Relaxed structures: Cmmm BiTi8O7(010) on Fm-3m Au(111)

2 cells of BiTi8O7(010) on 6 of Au(111), with [001] along [10-1]; the film is strained by −3.1% and −3.5% in the plane and +2.5% along its normal. The learned potential PET-MAD placed the film on the substrate, for up to three pairs of terminations. DFT then relaxed up to 6 Å on each side of the interface, with the rest of the substrate held and the rest of the film rigid, and the same atoms of each slab alone.

The interface (30 Au, 4 Bi, 28 O and 32 Ti atoms), relaxed in r2SCAN+rVV10:
94
Lattice="2.9074 0 0 0 15.107 0 0 0 40.32" pbc="T T F"
Au 0.002 1.676 6.602
Au 1.455 4.194 6.602
Au 0.002 6.712 6.602
Au 1.455 9.229 6.602
Au 0.002 11.747 6.602
Au 1.455 14.265 6.602
Au 1.454 2.514 9.03
Au 0 5.032 9.03
Au 1.454 7.55 9.03
Au 0 10.067 9.03
Au 1.454 12.585 9.03
Au 0 15.103 9.03
Au 1.454 0.839 11.401
Au 0 3.357 11.401
Au 1.454 5.875 11.401
Au 0 8.393 11.401
Au 1.454 10.911 11.401
Au 0 13.428 11.401
Au 1.313 4.182 13.699
Au 0.025 6.769 13.706
Au 0.143 11.736 13.699
Au 1.431 14.322 13.706
Au 2.746 1.695 13.937
Au 1.618 9.249 13.938
Au 2.327 5.317 16.061
Au 2.036 12.87 16.061
Au 0.612 0.13 16.271
Au 0.892 2.953 16.28
Au 0.843 7.683 16.271
Au 0.564 10.506 16.28
Ti 2.208 6.628 18.648
Ti 2.15 11.556 18.65
Ti 2.154 14.182 18.648
Ti 2.212 4.003 18.651
Bi 0.726 1.538 18.813
Bi 0.729 9.091 18.813
O 0.758 5.317 18.867
O 0.697 12.87 18.867
O 2.188 3.98 20.736
O 2.19 6.649 20.736
O 2.174 11.533 20.736
O 2.173 14.203 20.736
Ti 0.724 0.129 21.637
Ti 0.731 2.945 21.638
Ti 0.731 7.683 21.637
Ti 0.724 10.499 21.638
O 2.181 1.537 21.744
O 2.181 9.091 21.744
Ti 2.183 5.315 22.174
Ti 2.179 12.868 22.174
Ti 2.181 1.535 23.748
Ti 2.181 9.089 23.748
O 2.181 5.315 24.171
O 2.181 12.868 24.171
Ti 0.728 3.886 24.31
Ti 0.728 6.744 24.314
Ti 0.728 11.44 24.31
Ti 0.728 14.297 24.314
O 2.182 0.207 25.245
O 2.179 2.868 25.24
O 2.182 7.761 25.245
O 2.179 10.421 25.24
Ti 2.183 0.208 27.265
O 0.727 1.539 27.259
Ti 2.178 2.87 27.256
Bi 0.728 5.316 27.26
Ti 2.183 7.761 27.265
O 0.727 9.093 27.259
Ti 2.178 10.424 27.256
Bi 0.728 12.869 27.26
O 2.185 0.201 29.267
O 2.184 2.882 29.263
O 2.185 7.754 29.267
O 2.184 10.436 29.263
Ti 0.73 3.905 30.215
Ti 0.732 6.731 30.218
Ti 0.73 11.458 30.215
Ti 0.732 14.285 30.218
O 2.184 5.319 30.359
O 2.184 12.872 30.359
Ti 2.182 1.543 30.718
Ti 2.182 9.096 30.718
Ti 2.183 5.32 32.384
Ti 2.183 12.874 32.384
O 2.183 1.542 32.718
O 2.183 9.095 32.718
Ti 0.729 0.097 32.838
Ti 0.731 2.987 32.837
Ti 0.729 7.65 32.838
Ti 0.731 10.541 32.837
O 2.184 3.906 33.692
O 2.183 6.729 33.693
O 2.184 11.459 33.692
O 2.183 14.282 33.693

The strained slab of Cmmm BiTi8O7(010) alone (4 Bi, 28 O and 32 Ti atoms), relaxed in r2SCAN+rVV10:
64
Lattice="2.9074 0 0 0 15.107 0 0 0 28.8" pbc="T T F"
Bi 0.729 1.54 6.937
Bi 0.729 9.094 6.937
O 0.729 5.317 7.035
O 0.729 12.87 7.035
Ti 2.182 3.953 7.368
Ti 2.182 6.682 7.366
Ti 2.182 11.506 7.368
Ti 2.182 14.235 7.366
O 2.182 4.039 9.285
O 2.182 6.599 9.283
O 2.182 11.592 9.285
O 2.182 14.152 9.283
Ti 0.729 0.138 10.149
Ti 0.729 7.691 10.149
O 2.182 1.542 10.232
Ti 0.729 2.947 10.151
O 2.182 9.096 10.232
Ti 0.729 10.501 10.151
Ti 2.182 5.32 10.763
Ti 2.182 12.874 10.763
Ti 2.182 1.54 12.298
Ti 2.182 9.094 12.298
O 2.182 5.32 12.721
O 2.182 12.873 12.721
Ti 0.729 3.891 12.861
Ti 0.729 6.749 12.864
Ti 0.729 11.445 12.861
Ti 0.729 14.302 12.864
O 2.183 0.212 13.796
O 2.18 2.872 13.791
O 2.183 7.766 13.796
O 2.18 10.426 13.791
Ti 2.184 0.212 15.815
O 0.728 1.544 15.809
Ti 2.179 2.875 15.806
Bi 0.729 5.321 15.81
Ti 2.184 7.766 15.815
O 0.728 9.098 15.809
Ti 2.179 10.429 15.806
Bi 0.729 12.874 15.81
O 2.186 0.206 17.817
O 2.185 2.887 17.814
O 2.186 7.759 17.817
O 2.185 10.441 17.814
Ti 0.731 3.91 18.765
Ti 0.733 6.736 18.769
Ti 0.731 11.463 18.765
Ti 0.733 14.29 18.769
O 2.185 5.324 18.909
O 2.185 12.877 18.909
Ti 2.183 1.548 19.268
Ti 2.183 9.101 19.268
Ti 2.184 5.325 20.935
Ti 2.184 12.879 20.935
O 2.184 1.547 21.268
O 2.184 9.1 21.268
Ti 0.73 0.102 21.388
Ti 0.732 2.992 21.388
Ti 0.73 7.655 21.388
Ti 0.732 10.546 21.388
O 2.185 3.911 22.243
O 2.183 6.734 22.243
O 2.185 11.464 22.243
O 2.183 14.287 22.243

The interface (30 Au, 4 Bi, 28 O and 32 Ti atoms), relaxed in r2SCAN+rVV10:
94
Lattice="2.9074 0 0 0 15.107 0 0 0 40.96" pbc="T T F"
Au 0.002 1.676 6.644
Au 1.455 4.194 6.644
Au 0.002 6.712 6.644
Au 1.455 9.229 6.644
Au 0.002 11.747 6.644
Au 1.455 14.265 6.644
Au 1.454 2.514 9.072
Au 0 5.032 9.072
Au 1.454 7.55 9.072
Au 0 10.067 9.072
Au 1.454 12.585 9.072
Au 0 15.103 9.072
Au 1.454 0.839 11.443
Au 0 3.357 11.443
Au 1.454 5.875 11.443
Au 0 8.393 11.443
Au 1.454 10.911 11.443
Au 0 13.428 11.443
Au 0 1.667 13.756
Au 1.459 4.217 13.777
Au 0.005 6.737 13.832
Au 1.459 9.19 13.806
Au 0 11.73 13.764
Au 1.452 14.282 13.785
Au 1.454 2.489 16.076
Au 0.011 5.032 16.119
Au 0.009 10.076 16.105
Au 1.453 12.617 16.091
Au 2.899 15.099 16.256
Au 1.472 7.545 16.412
O 0.042 5.048 18.645
O 0.041 9.97 18.641
O 0.047 2.411 18.679
O 0.047 12.605 18.681
Ti 1.5 1.388 19.418
Ti 1.496 6.091 19.372
Ti 1.495 8.926 19.365
Ti 1.5 13.627 19.421
O 0.042 7.509 19.531
O 0.047 15.062 19.529
Ti 0.044 3.742 20.025
Ti 0.044 11.271 20.025
Ti 0.043 7.51 21.533
Ti 0.046 15.063 21.547
O 0.044 3.739 22.031
O 0.044 11.28 22.031
Ti 1.498 2.327 22.125
Ti 1.498 5.151 22.124
Ti 1.497 9.869 22.122
Ti 1.498 12.692 22.127
O 0.044 1.26 23.03
O 0.044 6.211 23.029
O 0.044 8.808 23.027
O 0.045 13.759 23.033
Ti 0.041 1.289 25.046
Bi 1.498 3.735 25.05
O 1.498 7.512 25.049
Ti 0.041 8.843 25.046
Bi 1.498 11.288 25.05
O 1.498 15.065 25.049
Ti 0.046 6.18 25.055
Ti 0.046 13.734 25.055
O 0.043 1.287 27.065
O 0.045 6.181 27.069
O 0.043 8.84 27.065
O 0.045 13.734 27.069
Ti 1.497 2.308 27.992
Ti 1.498 5.159 27.999
Ti 1.497 9.861 27.992
Ti 1.498 12.712 27.999
O 0.044 3.733 28.138
O 0.044 11.287 28.138
Ti 0.044 7.512 28.56
Ti 0.044 15.066 28.56
Ti 0.044 3.728 30.136
Ti 0.044 11.281 30.136
O 0.043 7.508 30.548
O 0.043 15.062 30.548
Ti 1.499 1.366 30.676
Ti 1.498 6.095 30.672
Ti 1.499 8.919 30.676
Ti 1.498 13.649 30.672
O 0.046 2.393 31.632
O 0.043 5.068 31.628
O 0.046 9.947 31.632
O 0.043 12.621 31.628
Ti 0.044 2.353 33.517
Ti 0.04 5.089 33.512
Ti 0.044 9.907 33.517
Ti 0.04 12.643 33.512
O 1.495 3.724 33.839
O 1.495 11.277 33.839
Bi 1.501 7.498 34.302
Bi 1.501 15.051 34.302

The strained slab of Cmmm BiTi8O7(010) alone (4 Bi, 28 O and 32 Ti atoms), relaxed in r2SCAN+rVV10:
64
Lattice="2.9074 0 0 0 15.107 0 0 0 28.8" pbc="T T F"
O 0.037 2.376 6.607
O 0.037 5.095 6.607
O 0.037 9.93 6.607
O 0.037 12.648 6.607
Ti 1.491 1.399 7.417
Ti 1.491 6.072 7.417
O 0.037 7.512 7.401
Ti 1.491 8.953 7.417
Ti 1.491 13.625 7.417
O 0.037 15.066 7.401
Ti 0.037 3.735 7.941
Ti 0.037 11.289 7.941
Ti 0.037 7.513 9.472
Ti 0.037 15.066 9.472
O 0.037 3.736 9.956
O 0.037 11.29 9.956
Ti 1.491 2.33 10.076
Ti 1.491 5.143 10.078
Ti 1.491 9.883 10.076
Ti 1.491 12.696 10.078
O 0.037 1.259 10.964
O 0.037 6.212 10.966
O 0.037 8.813 10.964
O 0.037 13.766 10.966
Ti 0.036 1.291 12.987
Bi 1.493 3.737 12.991
Ti 0.041 6.182 12.996
O 1.492 7.514 12.99
Ti 0.036 8.845 12.987
Bi 1.493 11.29 12.991
Ti 0.041 13.736 12.996
O 1.492 15.067 12.99
O 0.037 1.289 15.007
O 0.04 6.183 15.01
O 0.037 8.842 15.007
O 0.04 13.737 15.01
Ti 1.492 2.31 15.934
Ti 1.493 5.161 15.941
Ti 1.492 9.864 15.934
Ti 1.493 12.714 15.941
O 0.039 3.735 16.079
O 0.039 11.289 16.079
Ti 0.039 7.515 16.502
Ti 0.039 15.068 16.502
Ti 0.039 3.73 18.078
Ti 0.039 11.284 18.078
O 0.038 7.51 18.489
O 0.038 15.064 18.489
Ti 1.493 1.368 18.617
Ti 1.493 6.097 18.613
Ti 1.493 8.921 18.617
Ti 1.493 13.651 18.613
O 0.04 2.396 19.574
O 0.037 5.07 19.569
O 0.04 9.949 19.574
O 0.037 12.624 19.569
Ti 0.038 2.356 21.459
Ti 0.035 5.091 21.453
Ti 0.038 9.909 21.459
Ti 0.035 12.645 21.453
O 1.49 3.726 21.78
O 1.49 11.28 21.78
Bi 1.496 7.5 22.243
Bi 1.496 15.053 22.243
